Relaxed crystal structures

PtIn3 (Cmcm), relaxed in r2SCAN:
{"group": "Cmcm", "cell": {"a": 4.077, "b": 9.732, "c": 8.695}, "sites": [["Pt", "4c", 0, 0.2196, 0.25], ["In", "4c", 0, 0.9316, 0.25], ["In", "8f", 0, 0.359, 0.5465]]}

Ru8In24H (Immm), no spin, relaxed in r2SCAN:
{"group": "Immm", "cell": {"a": 10.036, "b": 9.896, "c": 14.452}, "sites": [["Ru", "4e", 0.3524, 0, 0], ["Ru", "4f", 0.156, 0.5, 0], ["Ru", "8l", 0, 0.1553, 0.2492], ["In", "8n", 0.2536, 0.2504, 0], ["In", "8k", 0.25, 0.25, 0.25], ["In", "8m", 0.1482, 0, 0.1223], ["In", "8m", 0.1554, 0, 0.3672], ["In", "8l", 0, 0.3433, 0.3802], ["In", "8l", 0, 0.3436, 0.1172], ["H", "2a", 0, 0, 0]]}

PdIn3 (I-4), relaxed in r2SCAN:
{"group": "I-4", "cell": {"a": 11.329, "c": 5.389}, "sites": [["Pd", "8g", 0.2915, 0.0543, 0.4813], ["In", "8g", 0.0779, 0.1136, 0.2548], ["In", "8g", 0.3669, 0.0375, 0.9746], ["In", "8g", 0.1648, 0.2223, 0.7627]]}

PdIn3 (Cmcm), relaxed in revTPSS:
{"group": "Cmcm", "cell": {"a": 3.877, "b": 9.95, "c": 8.661}, "sites": [["Pd", "4c", 0, 0.2271, 0.25], ["In", "4c", 0, 0.9398, 0.25], ["In", "8f", 0, 0.3602, 0.5452]]}

LuIn3 (Pm-3m), relaxed in MS2:
{"group": "Pm-3m", "cell": {"a": 4.527}, "sites": [["Lu", "1a", 0, 0, 0], ["In", "3c", 0, 0.5, 0.5]]}

CaIn3 (Pm-3m), relaxed in MS2:
{"group": "Pm-3m", "cell": {"a": 4.659}, "sites": [["Ca", "1a", 0, 0, 0], ["In", "3c", 0, 0.5, 0.5]]}

LaIn3 (Pm-3m), relaxed in MS2:
{"group": "Pm-3m", "cell": {"a": 4.717}, "sites": [["La", "1a", 0, 0, 0], ["In", "3c", 0, 0.5, 0.5]]}
